Relaxed structures: R-3m Y2C(10-14) on C2/m CuAl(11-2)

6 cells of Y2C(10-14) on 3 of CuAl(11-2), with [1-210] along [021]; the film is strained by +3.7% and −2.8% in the plane and −0.4% along its normal. The learned potential PET-MAD placed the film on the substrate, for up to three pairs of terminations. DFT then relaxed up to 6 Å on each side of the interface, with the rest of the substrate held and the rest of the film rigid, and the same atoms of each slab alone.

The interface (75 Al, 30 C, 75 Cu and 60 Y atoms), relaxed in r2SCAN+rVV10:
240
Lattice="6.3123 8.5358 0 -12.5944 8.5358 0 0 0 38.4" pbc="T T F"
Cu -10.731 9.674 7.457
Cu -4.429 9.674 7.457
Cu 1.873 9.674 7.457
Al -4.593 3.488 7.836
Al 1.709 3.488 7.836
Al -5.045 7.365 7.793
Al 1.257 7.365 7.793
Al -8.84 8.29 7.789
Al -2.538 8.29 7.789
Al 3.765 8.29 7.789
Al -4.583 12.024 7.836
Al -5.035 15.9 7.793
Cu -3.094 5.741 7.894
Cu 3.208 5.741 7.894
Cu -3.084 14.276 7.894
Cu -2.356 2.247 8.168
Al -1.01 4.324 8.244
Cu -8.648 10.783 8.168
Cu -2.346 10.783 8.168
Al -7.302 12.86 8.244
Al -1 12.86 8.244
Al -0.219 1.038 8.589
Al -6.511 9.574 8.589
Al -0.209 9.574 8.589
Cu -7.27 6.806 8.732
Cu -0.968 6.806 8.732
Cu -7.26 15.342 8.732
Cu -5.262 5.389 9.204
Cu 1.04 5.389 9.204
Cu -5.252 13.924 9.204
Cu -3.184 4.082 9.839
Cu -9.476 12.618 9.839
Cu -3.174 12.618 9.839
Al -10.234 10.036 9.928
Al -3.931 10.036 9.928
Al 2.371 10.036 9.928
Al -9.501 6.582 10.197
Al -3.199 6.582 10.197
Al 3.103 6.582 10.197
Cu -8.106 8.677 10.334
Cu -1.804 8.677 10.334
Cu 4.499 8.676 10.334
Al -1.416 2.647 10.497
Al -7.709 11.183 10.497
Al -1.406 11.183 10.497
Cu -7.295 5.143 10.706
Cu -0.993 5.143 10.706
Cu -7.285 13.679 10.706
Al -5.918 7.286 10.756
Al 0.384 7.286 10.756
Al -5.908 15.822 10.756
Cu 0.33 1.224 11.243
Al -5.176 3.74 11.159
Al 1.127 3.74 11.159
Cu -5.962 9.76 11.243
Cu 0.34 9.76 11.243
Al -5.166 12.276 11.159
Cu -10.212 8.35 11.789
Cu -3.909 8.35 11.789
Cu 2.393 8.35 11.789
Al -2.664 4.455 12.34
Cu -8.173 6.975 12.311
Cu -1.871 6.975 12.311
Cu 4.431 6.975 12.311
Al -8.956 12.991 12.34
Al -2.654 12.991 12.34
Al -8.188 9.458 12.729
Al -1.886 9.458 12.729
Al 4.416 9.458 12.729
Cu -0.537 3.048 12.852
Cu -6.829 11.584 12.852
Cu -0.527 11.584 12.852
Al -6.409 5.558 13.015
Al -0.107 5.558 13.015
Al -6.399 14.094 13.015
Cu -5.978 8.068 13.178
Cu 0.324 8.068 13.178
Cu -5.968 16.604 13.178
Al -10.922 10.194 13.302
Al -4.62 10.194 13.302
Al 1.683 10.194 13.302
Cu -4.635 4.144 13.718
Cu 1.668 4.143 13.718
Al -3.852 6.661 13.691
Al 2.45 6.661 13.691
Cu -4.625 12.679 13.718
Al -3.842 15.196 13.691
Cu -8.889 11.311 14.238
Cu -2.595 2.781 14.275
Cu -2.617 11.28 14.311
Cu -0.599 1.383 14.818
Cu -6.896 9.893 14.829
Cu -0.544 9.864 14.776
Al -1.317 7.323 14.878
Al 4.954 7.322 14.868
Al -7.637 7.359 14.861
Al -0.612 3.915 15.293
Cu -5.574 5.929 15.325
Al -0.577 12.312 15.289
Al -6.838 12.353 15.309
Cu 0.802 5.995 15.445
Cu -5.499 14.449 15.383
Al -5.114 8.451 15.489
Al 1.258 8.452 15.496
Cu 1.58 2.497 15.629
Al -11.498 8.458 15.637
Al 3.063 4.628 15.717
Cu 1.627 11.005 15.651
Cu -4.681 10.903 15.789
Al -3.342 4.57 15.903
Cu -9.65 7.032 16.037
Al -3.419 13.05 16.043
Cu -3.351 7 16.139
Al -8.999 9.566 16.093
Al -2.499 9.551 16.214
Al 3.71 9.615 16.178
Cu 3.082 7.09 16.403
Cu -7.614 5.623 16.79
Cu -7.453 14.207 16.906
Cu -1.287 5.701 16.993
Cu -0.46 8.007 17.309
Al -0.102 1.935 17.368
Cu -5.612 4.279 17.432
Cu 0.762 4.356 17.362
Al -6.494 10.268 17.402
Al 0.062 10.305 17.407
Cu -5.564 12.626 17.518
Al -5.357 6.734 17.694
Al 5.436 7.981 17.723
Cu -4.359 8.985 17.742
Cu 1.994 8.855 17.79
Al -4.951 14.949 17.843
Al -10.136 11.335 17.95
Al -3.85 2.799 18.033
Cu 2.985 5.227 18.028
Al -8.41 7.548 17.965
Cu -10.731 8.853 18.032
Al -1.636 12.055 18.031
Al -2.56 7.409 18.404
Cu -3.428 5.181 18.462
Al 1.152 6.653 18.571
Cu -8.507 9.886 18.622
Cu -2.026 9.724 18.704
Al -1.175 3.917 18.81
Cu 4.069 9.793 18.785
Al -7.75 12.546 18.84
Al -4.218 11.122 18.902
Cu -2.967 13.799 18.873
Cu -6.514 8.396 19.065
Cu -5.785 16.053 19.842
Y 3.851 7.159 20.223
Y -6.582 5.757 20.308
Y 1.749 4.371 20.528
Y -0.222 1.494 20.611
C 1.334 6.768 20.63
Y 1.16 9.221 20.576
Y -4.246 8.586 20.731
C -0.688 3.921 20.785
Y -1.04 6.332 20.798
Y -9.247 7.807 20.817
C 3.647 9.567 20.81
Y -5.092 13.448 20.786
Y -3.112 3.448 20.92
Y -6.951 10.535 20.904
C -4.537 11.033 20.928
C -2.647 13.926 20.877
C -6.638 8.12 21.024
Y -2.192 11.539 20.993
Y 1.401 6.839 23.087
Y -0.685 3.95 23.207
C 1.074 9.242 23.235
Y 3.505 9.583 23.166
Y -2.75 13.992 23.231
C -3.12 3.542 23.346
C -1.029 6.387 23.289
C -9.395 7.865 23.328
Y -6.92 8.206 23.307
C -7.273 10.681 23.348
Y -4.815 11.109 23.314
C -5.214 13.536 23.312
Y -5.542 15.961 23.314
Y -3.468 5.974 23.419
Y -1.351 8.823 23.396
Y -9.717 10.264 23.396
Y 0.75 11.666 23.406
Y -7.637 13.108 23.366
Y -3.194 3.617 25.77
Y -1.09 6.462 25.77
Y -9.491 7.885 25.77
Y 1.014 9.307 25.77
Y -7.387 10.73 25.77
Y -5.283 13.575 25.77
Y 0.306 1.338 25.928
Y 2.41 4.183 25.928
Y -5.991 5.606 25.928
C -3.536 6.031 25.851
Y 4.515 7.028 25.928
Y -3.887 8.451 25.928
C -1.432 8.876 25.851
C -9.834 10.299 25.851
Y -1.783 11.296 25.928
C 0.672 11.721 25.851
C -7.729 13.144 25.851
C -5.625 15.989 25.851
C 0.227 1.379 28.412
Y -0.112 3.814 28.392
C 2.331 4.224 28.412
C -6.07 5.647 28.412
Y -3.623 6.061 28.351
Y 1.992 6.659 28.392
C 4.435 7.07 28.412
Y -6.409 8.082 28.392
C -3.966 8.492 28.412
Y -1.518 8.906 28.351
Y 4.096 9.504 28.392
Y -9.92 10.329 28.351
Y -4.305 10.927 28.392
C -1.862 11.338 28.412
Y 0.586 11.751 28.351
Y -7.816 13.174 28.351
Y -2.201 13.772 28.392
Y -5.712 16.019 28.351
Y 0.07 1.459 30.845
C -0.248 3.902 30.795
Y 2.175 4.304 30.845
Y -6.227 5.727 30.845
C 1.856 6.747 30.795
Y 4.279 7.149 30.845
C -6.545 8.17 30.795
Y -4.123 8.572 30.845
C 3.961 9.592 30.795
C -4.441 11.015 30.795
Y -2.019 11.417 30.845
C -2.337 13.86 30.795
Y -2.57 3.418 31.001
Y -0.466 6.263 31.001
Y -8.867 7.686 31.001
Y 1.638 9.109 31.001
Y -6.763 10.531 31.001
Y -4.659 13.376 31.001

The strained slab of R-3m Y2C(10-14) alone (30 C and 60 Y atoms), relaxed in r2SCAN+rVV10:
90
Lattice="6.3123 8.5358 0 -12.5944 8.5358 0 0 0 24" pbc="T T F"
Y -0.23 1.464 6.864
Y 1.875 4.309 6.864
Y -6.527 5.732 6.864
Y 3.979 7.154 6.864
Y -4.423 8.577 6.864
Y -2.319 11.422 6.864
Y -2.898 3.412 7.022
Y -0.794 6.258 7.022
Y -9.195 7.68 7.022
Y 1.31 9.103 7.022
Y -7.091 10.525 7.022
Y -4.987 13.371 7.022
C -0.456 3.817 7.067
C 1.648 6.662 7.067
C -6.753 8.085 7.067
C 3.752 9.507 7.067
C -4.649 10.93 7.067
C -2.545 13.775 7.067
C -3.061 3.51 9.425
C -0.957 6.355 9.425
C -9.358 7.777 9.425
C 1.148 9.2 9.425
C -7.254 10.623 9.425
C -5.15 13.468 9.425
Y -0.615 3.919 9.455
Y -3.422 5.951 9.51
Y 1.489 6.764 9.455
Y -6.912 8.187 9.455
Y -1.318 8.796 9.51
Y 3.593 9.609 9.455
Y -9.719 10.219 9.51
Y -4.808 11.032 9.455
Y 0.786 11.642 9.51
Y -7.615 13.064 9.51
Y -2.704 13.877 9.455
Y -5.511 15.909 9.51
Y -3.166 3.585 11.916
Y -1.062 6.43 11.916
Y -9.463 7.853 11.916
Y 1.042 9.275 11.916
Y -7.359 10.698 11.916
Y -5.255 13.543 11.916
C -3.508 5.999 11.997
C -1.404 8.844 11.997
C -9.806 10.267 11.997
C 0.7 11.69 11.997
C -7.702 13.112 11.997
C -5.597 15.957 11.997
Y 0.334 1.306 12.074
Y 2.438 4.151 12.074
Y -5.963 5.574 12.074
Y 4.543 6.996 12.074
Y -3.859 8.419 12.074
Y -1.755 11.264 12.074
Y -0.084 3.782 14.538
Y -3.595 6.029 14.497
Y 2.02 6.627 14.538
Y -6.381 8.05 14.538
Y -1.491 8.874 14.497
Y 4.124 9.472 14.538
Y -9.892 10.297 14.497
Y -4.277 10.895 14.538
Y 0.614 11.719 14.497
Y -7.788 13.142 14.497
Y -2.173 13.74 14.538
Y -5.684 15.987 14.497
C 0.255 1.347 14.558
C 2.359 4.192 14.558
C -6.042 5.615 14.558
C 4.463 7.038 14.558
C -3.938 8.46 14.558
C -1.834 11.306 14.558
C -0.22 3.87 16.941
C 1.884 6.715 16.941
C -6.517 8.138 16.941
C 3.988 9.56 16.941
C -4.413 10.983 16.941
C -2.309 13.828 16.941
Y 0.098 1.427 16.991
Y 2.203 4.272 16.991
Y -6.199 5.695 16.991
Y 4.307 7.117 16.991
Y -4.095 8.54 16.991
Y -1.991 11.385 16.991
Y -2.542 3.386 17.147
Y -0.438 6.231 17.147
Y -8.839 7.654 17.147
Y 1.666 9.077 17.147
Y -6.735 10.499 17.147
Y -4.631 13.345 17.147

The interface (75 Al, 30 C, 75 Cu and 60 Y atoms), relaxed in r2SCAN+rVV10:
240
Lattice="6.3123 8.5358 0 -12.5944 8.5358 0 0 0 38.4" pbc="T T F"
Cu -0.143 2.553 7.316
Cu -6.435 11.089 7.316
Cu -0.133 11.089 7.316
Cu -10.765 9.723 7.7
Cu -4.463 9.723 7.7
Cu 1.84 9.723 7.7
Al -4.382 3.657 7.855
Al 1.92 3.657 7.855
Al -4.372 12.193 7.855
Al -5.054 7.318 8.003
Al 1.248 7.318 8.003
Al -5.044 15.854 8.003
Cu -3.124 5.827 8.145
Cu 3.179 5.827 8.145
Al -8.885 8.312 8.06
Al -2.582 8.312 8.06
Al 3.72 8.312 8.06
Cu -3.114 14.363 8.145
Cu -2.309 2.217 8.41
Al -1.094 4.437 8.418
Cu -8.601 10.753 8.41
Cu -2.299 10.753 8.41
Al -7.386 12.973 8.418
Al -1.084 12.973 8.418
Al -0.201 0.803 8.967
Cu -7.279 6.84 8.995
Cu -0.977 6.84 8.995
Al -6.493 9.339 8.967
Al -0.191 9.339 8.967
Cu -7.269 15.376 8.995
Cu -5.268 5.375 9.48
Cu 1.034 5.375 9.48
Cu -5.258 13.911 9.48
Cu -3.197 4.062 10.061
Cu -9.489 12.597 10.061
Cu -3.187 12.597 10.061
Al -10.239 10.071 10.15
Al -3.936 10.071 10.15
Al 2.366 10.071 10.15
Al -9.521 6.561 10.478
Al -3.219 6.561 10.478
Al 3.083 6.561 10.478
Cu -8.146 8.672 10.626
Cu -1.844 8.672 10.626
Cu 4.458 8.672 10.626
Al -1.396 2.659 10.72
Al -7.688 11.195 10.72
Al -1.385 11.195 10.72
Cu -7.303 5.136 10.938
Cu -1.001 5.136 10.938
Cu -7.293 13.671 10.938
Al -5.925 7.273 11.028
Al 0.378 7.273 11.028
Al -5.915 15.809 11.028
Al -5.166 3.747 11.43
Al 1.137 3.746 11.43
Al -5.156 12.282 11.43
Cu 0.333 1.229 11.501
Cu -5.959 9.765 11.501
Cu 0.343 9.765 11.501
Cu -10.216 8.36 12.043
Cu -3.914 8.36 12.043
Cu 2.388 8.359 12.043
Al -2.664 4.455 12.595
Cu -8.183 6.973 12.568
Cu -1.881 6.973 12.568
Cu 4.421 6.973 12.568
Al -8.956 12.991 12.595
Al -2.654 12.991 12.595
Al -8.188 9.458 12.985
Al -1.886 9.458 12.985
Al 4.416 9.458 12.985
Cu -0.537 3.048 13.108
Cu -6.829 11.584 13.108
Cu -0.527 11.584 13.108
Al -6.409 5.558 13.271
Al -0.107 5.558 13.271
Al -6.399 14.094 13.271
Cu -5.978 8.068 13.434
Cu 0.324 8.068 13.434
Cu -5.968 16.604 13.434
Al -10.922 10.194 13.557
Al -4.62 10.194 13.557
Al 1.683 10.194 13.557
Cu -4.648 4.149 13.916
Al -3.878 6.643 13.926
Al -3.843 15.167 13.906
Al 2.452 6.655 14
Cu -4.629 12.676 13.993
Cu 1.682 4.141 14.058
Cu -2.592 2.768 14.465
Cu -2.599 11.322 14.518
Cu -8.908 11.322 14.58
Cu -6.849 9.864 15.018
Cu -0.603 1.357 15.069
Al -7.597 7.319 15.128
Al -1.369 7.295 15.073
Cu -0.593 9.874 15.079
Al 4.922 7.299 15.167
Al -6.906 12.39 15.529
Al -0.622 12.419 15.525
Al -0.547 3.839 15.552
Cu -5.548 14.469 15.573
Cu -5.502 5.949 15.653
Cu 0.812 5.93 15.708
Al -11.466 8.415 15.741
Al -5.113 8.401 15.771
Cu 1.598 11.039 15.826
Al -3.228 4.632 15.89
Al 1.156 8.419 15.87
Cu -4.751 10.981 15.941
Cu 1.62 2.387 16.039
Al -3.344 13.077 16.205
Al 2.949 4.618 16.326
Cu -9.603 7.01 16.336
Al 3.632 9.533 16.316
Al -8.847 9.522 16.363
Al -2.655 9.658 16.353
Cu -3.266 7.062 16.589
Cu 3.018 7.093 16.725
Cu -7.524 5.694 17.215
Cu -1.185 5.692 17.172
Cu -7.473 14.417 17.369
Al -0.073 10.453 17.539
Al -0.235 1.85 17.59
Cu -5.544 4.319 17.555
Al -6.355 9.954 17.649
Cu -5.611 12.748 17.617
Al -1.009 8.045 17.744
Cu 0.749 4.178 17.765
Cu -10.691 8.926 17.929
Al -5.065 15.1 17.944
Cu -4.262 8.824 18.002
Al -3.814 2.792 18.105
Cu -3.368 5.203 18.201
Cu 1.826 8.912 18.212
Al -7.898 12.029 18.162
Al -3.942 11.288 18.321
Al 1.088 6.554 18.357
Al -8.518 7.484 18.481
Al -5.296 6.681 18.635
Cu -8.442 9.781 18.842
Cu 4.053 9.785 18.758
Cu -3.27 13.704 18.788
Cu 3.113 5.115 18.918
Al 5.735 8.071 18.94
Cu -2.225 9.79 18.958
Al -1.153 12.325 18.994
Al -1.473 4.03 19.078
Al -10.559 11.079 19.051
Y -2.45 7.07 20.261
Y -6.546 14.035 20.454
Y -4.534 4.263 20.678
C -4.964 6.667 20.722
Y -10.588 8.399 20.749
Y -0.122 9.811 20.663
Y 3.308 7.573 20.788
Y -5.119 9.109 20.768
C 3.621 5.189 20.943
Y -0.711 1.816 20.99
Y 1.159 4.737 20.983
Y -7.334 6.142 20.952
C -2.562 9.403 20.957
C -0.584 12.275 20.955
C -6.692 16.411 20.954
C 1.681 2.33 21.069
Y -8.542 11.358 21.148
Y -3.022 11.813 21.115
Y -4.872 6.675 23.206
Y 3.537 5.276 23.333
Y 5.662 7.996 23.329
Y -2.732 9.392 23.307
C -0.988 1.925 23.434
Y 1.454 2.369 23.443
C -7.298 6.212 23.434
C 3.214 7.666 23.398
C -5.187 9.066 23.375
Y -0.61 12.298 23.359
Y -1.35 4.385 23.495
C 1.082 4.82 23.458
Y 0.758 7.247 23.518
Y -7.627 8.64 23.535
Y 2.892 10.06 23.505
Y -5.515 11.483 23.545
C -3.058 11.892 23.506
Y -3.422 14.327 23.555
Y -1.069 2.001 25.901
Y 1.035 4.846 25.901
Y -7.366 6.269 25.901
Y 3.139 7.692 25.901
Y -5.262 9.114 25.901
Y -3.158 11.96 25.901
C -1.411 4.415 25.982
C 0.693 7.26 25.982
C -7.708 8.683 25.982
C 2.797 10.106 25.982
C -5.604 11.528 25.982
C -3.5 14.374 25.982
Y -3.866 3.99 26.059
Y -1.762 6.835 26.059
Y -10.163 8.258 26.059
Y 0.342 9.68 26.059
Y -8.059 11.103 26.059
Y -5.955 13.948 26.059
C -3.945 4.031 28.543
Y -1.497 4.445 28.482
Y -4.284 6.466 28.522
C -1.841 6.877 28.543
Y 0.607 7.29 28.482
C -10.242 8.299 28.543
Y -7.795 8.713 28.482
Y -2.18 9.311 28.522
C 0.263 9.722 28.543
Y 2.711 10.136 28.482
Y -10.581 10.734 28.522
C -8.138 11.145 28.543
Y -5.691 11.558 28.482
Y -0.076 12.156 28.522
Y -8.477 13.579 28.522
C -6.034 13.99 28.543
Y -3.587 14.404 28.482
Y -6.373 16.424 28.522
C -4.42 6.554 30.926
C -2.316 9.399 30.926
C -10.717 10.822 30.926
C -0.212 12.244 30.926
C -8.613 13.667 30.926
C -6.509 16.512 30.926
Y -4.102 4.111 30.976
Y -1.998 6.956 30.976
Y -10.399 8.379 30.976
Y 0.107 9.801 30.976
Y -8.295 11.224 30.976
Y -6.191 14.069 30.976
Y -0.445 1.802 31.132
Y 1.659 4.648 31.132
Y -6.742 6.07 31.132
Y 3.763 7.493 31.132
Y -4.638 8.915 31.132
Y -2.534 11.761 31.132

The interface (75 Al, 30 C, 75 Cu and 60 Y atoms), relaxed in r2SCAN+rVV10:
240
Lattice="6.3123 8.5358 0 -12.5944 8.5358 0 0 0 38.4" pbc="T T F"
Al -8.875 8.333 7.48
Al -2.573 8.333 7.48
Al 3.729 8.333 7.48
Cu -3.103 5.82 7.594
Cu 3.199 5.82 7.594
Cu -3.093 14.355 7.594
Al -5.025 7.46 7.681
Al 1.278 7.46 7.681
Al -5.015 15.995 7.681
Al 1.531 3.224 7.888
Al -4.761 11.76 7.888
Al 1.541 11.76 7.888
Cu -2.444 2.219 7.987
Al -1.036 4.297 7.978
Cu -8.736 10.755 7.987
Cu -2.434 10.755 7.987
Al -7.329 12.833 7.978
Al -1.026 12.833 7.978
Al -0.26 1.057 8.288
Al -6.552 9.593 8.288
Al -0.25 9.593 8.288
Cu -7.28 6.798 8.453
Cu -0.977 6.798 8.453
Cu -7.27 15.334 8.453
Cu -5.269 5.372 8.945
Cu 1.033 5.372 8.945
Cu -5.259 13.908 8.945
Al -10.373 9.632 9.419
Al -4.071 9.632 9.419
Al 2.231 9.631 9.419
Cu -3.157 4.152 9.528
Cu -9.449 12.688 9.528
Cu -3.147 12.688 9.528
Al -9.514 6.616 9.92
Al -3.212 6.616 9.92
Al 3.09 6.616 9.92
Cu -8.111 8.681 10.062
Cu -1.809 8.681 10.062
Cu 4.493 8.681 10.062
Al -1.483 2.637 10.265
Al -7.775 11.173 10.265
Al -1.473 11.173 10.265
Cu -7.291 5.143 10.45
Cu -0.989 5.143 10.45
Al -5.93 7.294 10.486
Al 0.372 7.294 10.486
Cu -7.281 13.678 10.45
Al -5.92 15.83 10.486
Al -5.153 3.696 10.873
Al 1.15 3.696 10.873
Al -5.142 12.231 10.873
Cu 0.32 1.233 10.971
Cu -5.972 9.769 10.971
Cu 0.33 9.769 10.971
Cu -10.216 8.354 11.552
Cu -3.913 8.354 11.552
Cu 2.389 8.354 11.552
Cu -8.178 6.976 12.041
Cu -1.876 6.976 12.041
Cu 4.426 6.976 12.041
Al -2.677 4.461 12.084
Al -8.969 12.997 12.084
Al -2.667 12.997 12.084
Al -8.188 9.458 12.457
Al -1.886 9.458 12.457
Al 4.416 9.458 12.457
Cu -0.537 3.048 12.581
Cu -6.829 11.584 12.581
Cu -0.527 11.584 12.581
Al -6.409 5.558 12.744
Al -0.107 5.558 12.744
Al -6.399 14.094 12.744
Cu -5.978 8.068 12.907
Cu 0.324 8.068 12.907
Cu -5.968 16.604 12.907
Al -10.922 10.194 13.03
Al -4.62 10.194 13.03
Al 1.683 10.194 13.03
Cu -4.635 4.144 13.447
Cu 1.668 4.143 13.447
Al -3.852 6.661 13.419
Al 2.45 6.661 13.419
Cu -4.625 12.679 13.447
Al -3.842 15.196 13.419
Cu -2.602 2.732 13.997
Cu -8.901 11.303 13.979
Cu -2.612 11.311 14.056
Cu -6.864 9.885 14.535
Cu -0.558 9.905 14.502
Cu -0.591 1.325 14.578
Al -7.661 7.387 14.594
Al -1.369 7.394 14.588
Al 4.953 7.362 14.565
Al -0.596 3.806 14.971
Cu 0.756 5.964 15.04
Al -6.856 12.338 15
Al -0.567 12.367 15.034
Cu -5.524 5.986 15.096
Cu -5.487 14.446 15.085
Al -11.446 8.431 15.342
Al -5.086 8.484 15.284
Al 1.168 8.474 15.273
Cu 1.567 2.4 15.449
Cu 1.683 10.969 15.442
Al 2.986 4.516 15.548
Al -3.319 4.555 15.529
Cu -4.664 10.97 15.475
Cu -9.648 6.97 15.927
Cu -3.334 7.026 15.949
Cu 2.96 7.037 15.884
Al 3.766 9.56 15.945
Al -8.933 9.662 15.853
Al -2.494 9.619 15.995
Al -3.31 12.997 15.982
Cu -7.55 14.212 16.422
Cu -7.531 5.728 16.512
Cu -1.297 5.652 16.477
Cu 0.77 4.211 16.968
Al -0.059 10.402 17.042
Cu -5.484 4.352 17.067
Al -6.373 10.359 17.123
Cu -5.569 12.758 17.172
Al -0.13 1.649 17.297
Al 0.684 6.668 17.409
Cu 2.071 8.936 17.522
Al -5.341 15.151 17.513
Al -5.302 6.809 17.599
Cu -10.52 8.851 17.649
Cu -4.268 9.067 17.587
Al -8.175 7.703 17.679
Cu 2.858 5.397 17.807
Al -3.73 2.805 17.897
Cu -3.246 5.221 17.933
Al 4.296 7.465 17.936
Cu -1.558 12.273 17.862
Al -2.259 7.528 18.097
Al -10.291 11.334 18.099
Cu -8.39 10.045 18.284
Al -7.783 12.643 18.362
Cu -2.072 9.973 18.533
Cu -3.064 14.138 18.507
Al -0.966 4.226 18.626
Cu -0.117 8.593 18.608
Al -4.164 11.41 18.632
Cu -6.418 8.651 18.918
Cu 4.162 9.769 18.865
Cu -6.189 16.72 19.07
Cu 2.06 7.241 19.193
Al 0.418 11.888 19.333
Cu -3.711 6.419 19.933
Y -6.634 6.203 20.327
Y 2.015 4.764 20.499
Y -5.156 13.887 20.532
Y -0.012 1.968 20.572
C -0.513 4.356 20.607
Y -9.315 8.259 20.57
Y -4.217 9.025 20.605
C -2.773 14.388 20.585
Y -0.729 6.766 20.734
Y -7.006 10.949 20.723
C -4.605 11.463 20.691
Y -2.958 3.827 20.75
Y 1.554 9.496 20.759
Y -2.266 11.987 20.758
Y 4.249 7.551 20.934
C -6.698 8.575 20.882
C 3.951 9.957 20.945
C 1.791 7.069 21.092
Y -2.765 14.43 23.017
Y -0.599 4.405 23.083
Y -4.795 11.529 23.125
C -3.034 3.998 23.244
Y -3.38 6.411 23.231
C -0.942 6.825 23.246
C -9.38 8.278 23.205
Y -6.922 8.628 23.168
C -7.216 11.084 23.244
C -5.171 13.948 23.189
Y 1.52 7.224 23.329
Y -1.244 9.252 23.315
C 1.183 9.691 23.272
Y 3.657 10.102 23.26
Y -9.663 10.688 23.303
Y 0.834 12.105 23.27
Y -7.572 13.496 23.322
Y -5.485 16.389 23.283
Y -3.136 4.054 25.686
Y -1.032 6.899 25.686
Y -9.433 8.322 25.686
Y 1.072 9.744 25.686
Y -7.329 11.167 25.686
Y -5.225 14.012 25.686
Y 0.364 1.774 25.844
Y 2.469 4.619 25.844
Y -5.933 6.042 25.844
C -3.478 6.468 25.767
Y 4.573 7.465 25.844
Y -3.829 8.887 25.844
C -1.374 9.313 25.767
C -9.775 10.736 25.767
Y -1.725 11.733 25.844
C 0.73 12.158 25.767
C -7.671 13.581 25.767
C -5.567 16.426 25.767
C 0.285 1.816 28.328
Y -0.054 4.251 28.308
C 2.389 4.661 28.328
C -6.012 6.084 28.328
Y -3.564 6.498 28.267
Y 2.05 7.096 28.308
C 4.493 7.506 28.328
Y -6.351 8.518 28.308
C -3.908 8.929 28.328
Y -1.46 9.343 28.267
Y 4.154 9.941 28.308
Y -9.862 10.765 28.267
Y -4.247 11.364 28.308
C -1.804 11.774 28.328
Y 0.644 12.188 28.267
Y -7.758 13.611 28.267
Y -2.143 14.209 28.308
Y -5.653 16.456 28.267
C -0.19 4.338 30.711
C 1.915 7.184 30.711
C -6.487 8.606 30.711
C 4.019 10.029 30.711
C -4.383 11.452 30.711
C -2.279 14.297 30.711
Y 0.129 1.895 30.761
Y 2.233 4.741 30.761
Y -6.169 6.163 30.761
Y 4.337 7.586 30.761
Y -4.065 9.009 30.761
Y -1.96 11.854 30.761
Y -2.512 3.855 30.917
Y -0.408 6.7 30.917
Y -8.809 8.123 30.917
Y 1.696 9.545 30.917
Y -6.705 10.968 30.917
Y -4.601 13.813 30.917
